Relaxed surfaces of Zr4MnSi (P4/mcc)

Miller indices refer to the conventional cell with roughly a = 6.6 Å, c = 5.4 Å. A slab's termination, or an adsorbate's site, needn't be the most stable one. Unless it was free, the lattice is the bulk crystal's, which may come from another functional.

A (110) slab (8 Mn, 8 Si and 32 Zr atoms, net moment 2 μB), relaxed in r2SCAN:
48
Lattice="5.28 0 0 0 9.5123 0 0 0 34.096" pbc="T T F"
Zr 2.695 0.88 7.881
Zr 5.225 8.632 7.881
Zr 0.004 2.344 9.157
Zr 2.636 7.169 9.157
Mn 1.32 0 9.937
Si 1.32 4.756 9.948
Si 3.96 4.756 9.947
Mn 3.96 0 9.971
Zr 2.631 2.445 10.794
Zr 0.009 7.067 10.794
Zr 0.006 0.896 12.286
Zr 5.278 3.884 12.287
Zr 2.642 5.628 12.287
Zr 2.634 8.616 12.286
Zr 2.639 2.344 13.812
Zr 0.001 7.168 13.812
Si 1.32 0 14.654
Si 3.96 0 14.652
Mn 1.32 4.756 14.69
Mn 3.96 4.756 14.69
Zr 0 2.341 15.558
Zr 2.64 7.172 15.558
Zr 2.641 0.884 16.999
Zr 5.279 8.628 16.999
Zr 2.639 3.872 17.097
Zr 0.001 5.64 17.097
Zr 0 2.416 18.538
Zr 2.64 7.097 18.538
Mn 1.32 0 19.406
Mn 3.96 0 19.406
Si 1.32 4.756 19.444
Si 3.96 4.756 19.442
Zr 2.641 2.412 20.284
Zr 5.279 7.1 20.284
Zr 0.002 0.872 21.809
Zr 5.274 3.86 21.81
Zr 2.646 5.653 21.81
Zr 2.638 8.64 21.809
Zr 2.649 2.311 23.302
Zr 5.271 7.201 23.302
Si 1.32 0 24.149
Si 3.96 0 24.148
Mn 1.32 4.756 24.125
Mn 3.96 4.756 24.159
Zr 5.276 2.413 24.939
Zr 2.644 7.1 24.939
Zr 2.585 3.876 26.215
Zr 0.055 5.636 26.215

A (211) slab (20 Mn, 20 Si and 80 Zr atoms), relaxed in r2SCAN:
120
Lattice="10.8795 0 0 3.192 16.8016 0 0 0 26.7615" pbc="T T F"
Mn 10.163 1.096 7.308
Mn 11.759 9.497 7.308
Si 4.835 0.843 7.648
Si 6.431 9.244 7.648
Zr 9.214 5.399 8.045
Zr 3.564 5.46 7.953
Zr 10.81 13.8 8.045
Zr 5.16 13.861 7.953
Zr 6.208 3.266 8.146
Zr 7.804 11.666 8.146
Zr 2.059 0.449 8.241
Zr 0.889 3.443 8.177
Zr 3.655 8.85 8.241
Zr 2.485 11.843 8.177
Zr 7.46 0.429 8.363
Zr 9.056 8.83 8.363
Si 3.551 2.748 8.75
Mn 8.934 2.84 8.717
Zr 6.223 6.662 8.661
Zr 11.781 6.703 8.676
Si 5.147 11.149 8.75
Mn 10.53 11.241 8.717
Zr 7.819 15.063 8.661
Zr 13.377 15.103 8.676
Mn 7.625 4.729 10.113
Mn 9.221 13.13 10.113
Si 2.226 4.757 10.197
Si 3.822 13.158 10.197
Zr 10.343 0.865 10.307
Zr 11.939 9.266 10.307
Zr 4.888 0.871 10.422
Zr 6.484 9.272 10.422
Zr 3.652 7.139 10.669
Zr 9.147 7.149 10.734
Zr 5.248 15.539 10.669
Zr 10.743 15.549 10.734
Zr 4.891 4.205 10.798
Zr 10.418 4.27 10.81
Zr 6.487 12.606 10.798
Zr 12.014 12.67 10.81
Zr 2.064 2.1 11.086
Zr 3.66 10.5 11.086
Zr 7.547 2.061 11.169
Zr 9.143 10.462 11.169
Mn 6.393 6.615 11.446
Mn 7.989 15.016 11.446
Si 11.84 6.65 11.456
Si 13.436 15.051 11.456
Si 8.958 0.167 12.729
Si 10.554 8.567 12.729
Mn 3.502 0.157 12.769
Mn 5.098 8.557 12.769
Zr 2.366 4.729 12.983
Zr 7.822 4.679 12.978
Zr 3.962 13.13 12.983
Zr 9.418 13.08 12.978
Zr 10.371 2.55 13.274
Zr 5 2.562 13.313
Zr 6.596 10.962 13.313
Zr 11.967 10.951 13.274
Zr 2.351 8.065 13.449
Zr 3.947 16.465 13.449
Zr 7.859 8.076 13.487
Zr 9.455 16.477 13.487
Zr 4.984 5.897 13.779
Zr 10.408 5.947 13.783
Zr 6.58 14.298 13.779
Zr 12.004 14.348 13.783
Mn 2.252 2.069 13.992
Si 7.676 2.059 14.033
Mn 3.848 10.469 13.992
Si 9.272 10.46 14.033
Mn 0.958 4.011 15.315
Si 6.39 3.976 15.305
Mn 2.554 12.412 15.315
Si 7.986 12.377 15.305
Zr 9.087 0.164 15.593
Zr 10.683 8.565 15.593
Zr 3.69 0.126 15.676
Zr 5.286 8.526 15.676
Zr 9.083 3.477 16.028
Zr 2.46 6.421 15.963
Zr 7.812 6.357 15.951
Zr 10.679 11.878 16.028
Zr 4.056 14.822 15.963
Zr 9.408 14.757 15.951
Zr 3.698 3.488 16.092
Zr 5.294 11.888 16.092
Zr 0.866 1.355 16.339
Zr 2.462 9.755 16.339
Zr 6.291 1.36 16.455
Zr 7.887 9.761 16.455
Si 5.125 5.869 16.564
Mn 10.605 5.897 16.649
Si 6.721 14.27 16.564
Mn 12.201 14.298 16.649
Mn 9.296 7.786 18.045
Si 3.799 7.878 18.012
Mn 10.892 16.187 18.045
Si 5.395 16.279 18.012
Zr 6.449 3.923 18.086
Zr 1.128 3.964 18.1
Zr 8.045 12.324 18.086
Zr 2.724 12.365 18.1
Zr 9.174 1.796 18.399
Zr 10.77 10.197 18.399
Zr 3.695 1.777 18.521
Zr 5.291 10.177 18.521
Zr 6.461 7.183 18.584
Zr 12.022 7.361 18.616
Zr 8.057 15.584 18.584
Zr 13.618 15.761 18.616
Zr 9.016 5.227 18.716
Zr 10.612 13.628 18.716
Zr 3.786 5.166 18.808
Zr 5.382 13.567 18.808
Si 0.919 1.382 19.113
Si 2.515 9.783 19.113
Mn 6.471 1.129 19.454
Mn 8.067 9.53 19.454

A (101) slab (12 Mn, 12 Si and 48 Zr atoms), relaxed in r2SCAN:
72
Lattice="10.8795 0 0 2.5625 10.5734 0 0 0 26.1858" pbc="T T F"
Zr 3.284 1.264 7.72
Zr 8.774 1.482 7.676
Zr 10.005 6.551 7.72
Zr 4.616 6.769 7.676
Mn 4.817 3.797 7.816
Mn 11.538 9.084 7.816
Si 10.242 3.821 7.933
Si 6.083 9.108 7.933
Zr 2.059 4.626 8.381
Zr 7.562 4.568 8.428
Zr 3.404 9.854 8.428
Zr 8.78 9.913 8.381
Zr 0.768 2.005 9.552
Zr 6.323 2.035 9.629
Zr 2.165 7.322 9.629
Zr 7.489 7.292 9.552
Mn 3.519 2.79 9.906
Mn 10.24 8.077 9.906
Si 8.994 2.822 10.028
Si 4.835 8.108 10.028
Zr 9.113 0.039 10.311
Zr 4.955 5.326 10.311
Zr 10.385 5.237 10.382
Zr 6.227 10.523 10.382
Zr 2.13 4.636 11.652
Zr 7.545 4.569 11.677
Zr 3.386 9.855 11.677
Zr 8.851 9.923 11.652
Mn 2.244 1.78 12.029
Mn 8.965 7.067 12.029
Si 7.695 1.772 12.069
Si 3.537 7.058 12.069
Zr 4.984 2.567 12.448
Zr 11.705 7.853 12.448
Zr 10.377 2.556 12.452
Zr 6.218 7.843 12.452
Zr 4.929 5.231 13.738
Zr 10.416 5.241 13.734
Zr 6.257 10.528 13.734
Zr 11.65 10.518 13.738
Si 6.376 0.739 14.117
Si 2.218 6.026 14.117
Mn 0.948 0.73 14.156
Mn 7.669 6.017 14.156
Zr 2.368 3.229 14.509
Zr 7.783 3.162 14.534
Zr 3.624 8.448 14.534
Zr 9.089 8.515 14.509
Zr 10.407 2.561 15.804
Zr 6.249 7.847 15.804
Zr 4.958 2.472 15.875
Zr 11.679 7.758 15.875
Si 11.799 4.976 16.158
Si 7.64 10.262 16.158
Mn 6.394 5.007 16.28
Mn 13.115 10.294 16.28
Zr 2.423 0.506 16.634
Zr 7.748 0.476 16.557
Zr 3.59 5.762 16.557
Zr 9.144 5.792 16.634
Zr 2.351 3.23 17.758
Zr 7.854 3.171 17.805
Zr 3.695 8.458 17.805
Zr 9.072 8.517 17.758
Si 10.551 3.976 18.253
Si 6.392 9.263 18.253
Mn 5.096 4.001 18.37
Mn 11.817 9.287 18.37
Zr 5.297 1.029 18.509
Zr 10.787 1.247 18.465
Zr 12.018 6.316 18.509
Zr 6.629 6.533 18.465

A (100) slab (8 Mn, 8 Si and 32 Zr atoms), relaxed in r2SCAN:
48
Lattice="5.28 0 0 0 13.4524 0 0 0 28.4524" pbc="T T F"
Si 1.321 10.089 7.725
Si 3.961 10.089 7.725
Zr 0.001 7.856 8.665
Zr 2.641 12.323 8.665
Zr 0 1.226 8.824
Zr 2.64 5.5 8.824
Zr 2.64 2.329 9.871
Zr 0 4.398 9.871
Zr 2.641 9.033 9.931
Zr 0.001 11.145 9.931
Mn 1.315 6.732 10.815
Mn 3.965 6.732 10.815
Mn 1.325 13.447 10.815
Mn 3.955 13.447 10.815
Zr 0 2.31 11.925
Zr 2.64 4.417 11.925
Zr 0 8.993 11.987
Zr 2.64 11.186 11.987
Zr 2.64 1.071 13.149
Zr 0 5.655 13.149
Zr 2.64 7.797 13.197
Zr 0 12.381 13.197
Si 1.32 3.363 14.201
Si 3.96 3.363 14.201
Si 1.32 10.089 14.252
Si 3.96 10.089 14.252
Zr 0 1.071 15.256
Zr 2.64 5.655 15.256
Zr 0 7.797 15.303
Zr 2.64 12.382 15.303
Zr 2.64 2.267 16.465
Zr 0 4.46 16.465
Zr 2.64 9.036 16.527
Zr 0 11.143 16.527
Mn 1.325 0.005 17.637
Mn 3.955 0.005 17.637
Mn 1.315 6.721 17.637
Mn 3.965 6.721 17.637
Zr 5.279 2.307 18.522
Zr 2.639 4.419 18.522
Zr 0 9.055 18.581
Zr 2.64 11.124 18.581
Zr 2.64 7.952 19.629
Zr 0 12.226 19.629
Zr 2.639 1.13 19.788
Zr 5.279 5.596 19.788
Si 1.319 3.363 20.728
Si 3.959 3.363 20.728

A (210) slab (16 Mn, 16 Si and 64 Zr atoms, net moment 2.1 μB), relaxed in r2SCAN:
96
Lattice="5.28 0 0 0 30.0806 0 0 0 27.1821" pbc="T T F"
Mn 1.279 26.982 7.373
Mn 4.003 26.978 7.374
Zr 2.636 24.541 7.743
Zr 2.64 29.415 7.839
Zr 2.645 2.842 8.35
Zr 2.724 18.405 8.346
Zr 0.003 1.29 8.767
Zr 0.017 16.551 8.973
Zr 0.006 4.972 9.084
Si 1.279 7.442 9.159
Si 4.019 7.447 9.158
Zr 0.015 9.867 9.163
Zr 5.274 20.045 9.152
Si 1.288 22.591 9.17
Si 3.986 22.592 9.173
Zr 0 25.074 9.24
Zr 5.278 28.599 9.618
Zr -0.001 13.555 9.661
Zr 2.637 27.016 10.069
Zr 2.647 11.989 10.225
Zr 2.642 15.399 10.401
Zr 2.64 0.433 10.488
Mn 1.301 3.057 10.568
Mn 3.992 3.057 10.567
Mn 1.385 18.055 10.618
Mn 3.907 18.054 10.635
Zr 2.65 5.587 10.662
Zr 2.63 20.673 10.679
Zr 2.647 9.094 10.912
Zr 2.64 24.171 11.071
Zr 0.009 7.47 11.663
Zr 5.278 22.504 11.661
Zr 0.005 11.052 11.863
Zr 5.275 26.07 12.027
Si 1.311 13.554 12.081
Si 3.975 13.552 12.08
Zr 0.001 16.04 12.142
Si 1.325 28.573 12.094
Si 3.952 28.574 12.094
Zr 5.279 1.013 12.157
Zr 5.279 4.611 12.577
Zr 0.009 19.623 12.561
Zr 2.643 2.938 13.134
Zr 2.636 17.971 13.17
Zr 2.642 6.478 13.546
Mn 1.35 9.057 13.55
Mn 3.943 9.052 13.555
Zr 2.642 11.614 13.601
Zr 2.638 21.475 13.581
Mn 1.337 24.036 13.627
Mn 3.93 24.032 13.632
Zr 2.638 26.61 13.636
Zr 2.637 0.07 14.048
Zr 2.644 15.118 14.012
Zr 5.271 13.465 14.621
Zr 0.001 28.478 14.605
Zr 0.001 1.995 15.025
Zr 5.279 17.048 15.04
Si 1.328 4.515 15.088
Si 3.955 4.516 15.088
Si 1.305 19.536 15.102
Si 3.969 19.535 15.102
Zr 0.005 7.019 15.155
Zr 5.275 22.037 15.319
Zr 0.002 10.584 15.521
Zr 5.271 25.619 15.519
Zr 2.64 8.917 16.111
Zr 2.633 23.995 16.27
Zr 2.65 12.415 16.503
Mn 1.373 15.035 16.547
Zr 2.63 27.502 16.52
Mn 3.895 15.034 16.564
Mn 1.288 30.032 16.615
Mn 3.979 30.032 16.614
Zr 2.64 2.575 16.694
Zr 2.638 17.69 16.781
Zr 2.633 21.1 16.957
Zr 2.643 6.073 17.113
Zr 0.001 19.534 17.522
Zr 0.002 4.489 17.564
Zr 0 8.015 17.942
Si 1.294 10.497 18.009
Si 3.992 10.498 18.012
Zr 0.006 13.043 18.03
Zr 5.265 23.221 18.019
Si 1.261 25.642 18.024
Si 4.001 25.646 18.023
Zr 5.274 28.117 18.098
Zr 5.263 16.538 18.209
Zr 5.277 1.718 18.415
Zr 2.635 0.166 18.832
Zr 2.556 14.684 18.836
Zr 2.64 3.674 19.343
Zr 2.644 8.547 19.439
Mn 1.277 6.111 19.808
Mn 4.001 6.107 19.809

A (332) slab (16 Mn, 16 Si and 64 Zr atoms), relaxed in r2SCAN:
96
Lattice="9.5123 0 0 0 18.4768 0 0 0 24.6698" pbc="T T F"
Mn 0.042 3.481 7.393
Mn 4.714 12.719 7.393
Zr 7.04 4.967 7.601
Zr 7.229 14.205 7.601
Si 4.828 3.316 7.707
Si 9.441 12.554 7.707
Zr 7.152 1.865 7.791
Zr 5.615 8.01 7.807
Zr 7.117 11.103 7.791
Zr 8.653 17.248 7.807
Zr 8.444 7.915 7.855
Zr 5.825 17.154 7.855
Mn 0.069 5.642 8.825
Mn 4.687 14.88 8.825
Zr 2.464 7.269 8.939
Zr 2.292 16.507 8.939
Zr 0.771 0.976 9.043
Zr 3.925 1.042 8.987
Zr 2.419 4.023 9.024
Si 4.746 5.587 8.952
Zr 3.985 10.214 9.043
Zr 0.831 10.28 8.987
Zr 2.337 13.262 9.024
Si 0.01 14.825 8.952
Zr 7.178 0.255 10.219
Zr 8.684 3.267 10.242
Zr 7.09 9.494 10.219
Zr 5.584 12.505 10.242
Zr 5.673 3.297 10.343
Zr 7.124 6.341 10.334
Mn 0.072 7.924 10.274
Zr 8.595 12.535 10.343
Zr 7.144 15.579 10.334
Mn 4.684 17.163 10.274
Si 4.782 7.891 10.388
Si 9.487 17.129 10.388
Mn 4.743 0.922 11.647
Zr 2.37 2.502 11.552
Zr 0.906 5.53 11.588
Zr 3.872 5.568 11.648
Mn 0.013 10.16 11.647
Zr 2.386 11.741 11.552
Zr 0.884 14.807 11.648
Zr 3.85 14.768 11.588
Si 9.496 0.951 11.708
Zr 2.452 8.587 11.733
Si 4.772 10.189 11.708
Zr 2.304 17.825 11.733
Zr 7.208 4.808 12.937
Zr 7.06 14.046 12.937
Si 0.016 3.206 12.963
Mn 4.769 3.235 13.024
Zr 8.629 7.827 13.023
Si 4.74 12.445 12.963
Mn 9.5 12.473 13.024
Zr 5.64 17.065 13.023
Zr 7.142 1.655 13.119
Zr 5.662 7.866 13.082
Zr 7.126 10.893 13.119
Zr 8.606 17.104 13.082
Zr 3.839 0.86 14.327
Si 0.025 5.504 14.282
Zr 2.368 7.054 14.336
Zr 0.917 10.098 14.327
Si 4.731 14.743 14.282
Zr 2.388 16.293 14.336
Zr 0.828 0.89 14.429
Mn 4.828 5.471 14.396
Zr 3.928 10.128 14.429
Mn 9.44 14.709 14.396
Zr 2.334 3.901 14.452
Zr 2.422 13.14 14.452
Zr 7.093 0.134 15.646
Zr 8.741 3.181 15.628
Zr 7.175 9.372 15.646
Zr 5.528 12.419 15.628
Zr 5.587 3.115 15.683
Zr 7.22 6.126 15.732
Si 9.502 7.809 15.719
Zr 8.682 12.353 15.683
Zr 7.048 15.365 15.732
Si 4.766 17.047 15.719
Mn 4.825 7.753 15.846
Mn 9.443 16.991 15.846
Zr 3.687 5.48 16.816
Zr 1.069 14.718 16.816
Zr 2.361 2.292 16.88
Zr 0.859 5.386 16.864
Zr 2.395 11.531 16.88
Zr 3.897 14.624 16.864
Si 4.685 0.841 16.964
Si 0.071 10.079 16.964
Zr 2.284 8.428 17.07
Zr 2.472 17.667 17.07
Mn 9.47 0.676 17.278
Mn 4.798 9.914 17.278

A (221) slab (20 Mn, 20 Si and 80 Zr atoms), relaxed in r2SCAN:
120
Lattice="9.5123 0 0 0 23.1633 0 0 0 25.9066" pbc="T T F"
Mn 0.025 8.334 7.847
Mn 4.781 19.916 7.847
Zr 3.899 1.164 7.924
Zr 8.655 12.745 7.924
Zr 7.085 9.805 8.011
Zr 2.329 21.386 8.011
Si 4.768 8.328 8.216
Si 0.011 19.909 8.216
Zr 7.071 6.862 8.499
Zr 2.315 18.443 8.499
Zr 8.671 3.886 8.845
Zr 3.915 15.467 8.845
Zr 5.801 3.705 8.914
Zr 1.045 15.287 8.914
Zr 7.152 0.793 8.965
Mn 0.049 10.718 8.979
Zr 2.396 12.375 8.965
Mn 4.805 22.299 8.979
Si 4.724 10.677 9.137
Si 9.48 22.258 9.137
Zr 2.375 9.201 9.422
Zr 7.132 20.782 9.422
Zr 3.867 6.213 9.722
Zr 8.623 17.795 9.722
Zr 0.785 6.185 9.832
Zr 5.541 17.767 9.832
Zr 2.313 3.253 9.988
Zr 7.069 14.835 9.988
Si 0.011 1.664 10.284
Mn 4.757 1.688 10.27
Si 4.768 13.245 10.284
Mn 0 13.27 10.27
Zr 2.322 0.058 10.434
Zr 7.078 11.64 10.434
Zr 8.655 8.603 10.723
Zr 3.899 20.185 10.723
Zr 5.646 8.599 10.835
Zr 0.89 20.18 10.835
Zr 7.192 5.585 11.108
Zr 2.436 17.167 11.108
Si 0.002 4.029 11.424
Mn 4.724 4.074 11.38
Si 4.758 15.61 11.424
Mn 9.48 15.656 11.38
Zr 7.184 2.49 11.589
Zr 2.428 14.072 11.589
Zr 0.865 11.035 11.765
Zr 3.866 11.06 11.796
Zr 5.621 22.616 11.765
Zr 8.623 22.642 11.796
Zr 2.365 8.008 12.128
Zr 7.121 19.589 12.128
Mn 4.748 6.428 12.414
Mn 9.504 18.01 12.414
Si 9.504 6.478 12.482
Si 4.748 18.059 12.482
Zr 2.322 4.893 12.679
Zr 7.078 16.475 12.679
Zr 3.86 1.885 12.93
Zr 8.616 13.467 12.93
Zr 0.896 1.884 12.977
Zr 5.652 13.466 12.977
Zr 7.19 10.457 13.228
Zr 2.434 22.039 13.228
Si 0.009 8.873 13.424
Si 4.765 20.455 13.424
Mn 4.764 8.922 13.492
Mn 0.008 20.504 13.492
Zr 7.148 7.343 13.779
Zr 2.392 18.925 13.779
Zr 5.646 4.291 14.111
Zr 8.647 4.316 14.142
Zr 0.89 15.872 14.111
Zr 3.891 15.898 14.142
Zr 7.085 1.279 14.317
Zr 2.329 12.86 14.317
Mn 4.788 11.276 14.526
Si 9.51 11.322 14.482
Mn 0.032 22.858 14.526
Si 4.754 22.904 14.482
Zr 2.32 9.765 14.798
Zr 7.076 21.347 14.798
Zr 3.867 6.752 15.072
Zr 8.623 18.334 15.072
Zr 0.857 6.747 15.183
Zr 5.613 18.329 15.183
Zr 2.434 3.711 15.473
Zr 7.19 15.292 15.473
Mn 0 2.081 15.637
Si 4.745 2.105 15.623
Mn 4.756 13.662 15.637
Si 9.501 13.687 15.623
Zr 2.443 0.516 15.919
Zr 7.199 12.098 15.919
Zr 8.728 9.165 16.074
Zr 3.971 20.747 16.074
Zr 5.645 9.138 16.185
Zr 0.889 20.719 16.185
Zr 7.137 6.15 16.485
Zr 2.381 17.732 16.485
Si 4.788 4.674 16.769
Si 0.032 16.256 16.769
Zr 7.117 2.976 16.941
Mn 9.464 4.633 16.928
Zr 2.361 14.558 16.941
Mn 4.707 16.215 16.928
Zr 8.468 0.064 16.992
Zr 3.711 11.646 16.992
Zr 0.841 11.465 17.062
Zr 5.597 23.047 17.062
Zr 2.441 8.489 17.408
Zr 7.197 20.07 17.408
Si 4.745 7.023 17.69
Si 9.501 18.605 17.69
Zr 2.427 5.546 17.896
Zr 7.184 17.128 17.896
Zr 0.858 2.605 17.983
Zr 5.614 14.187 17.983
Mn 9.488 7.017 18.06
Mn 4.731 18.598 18.06
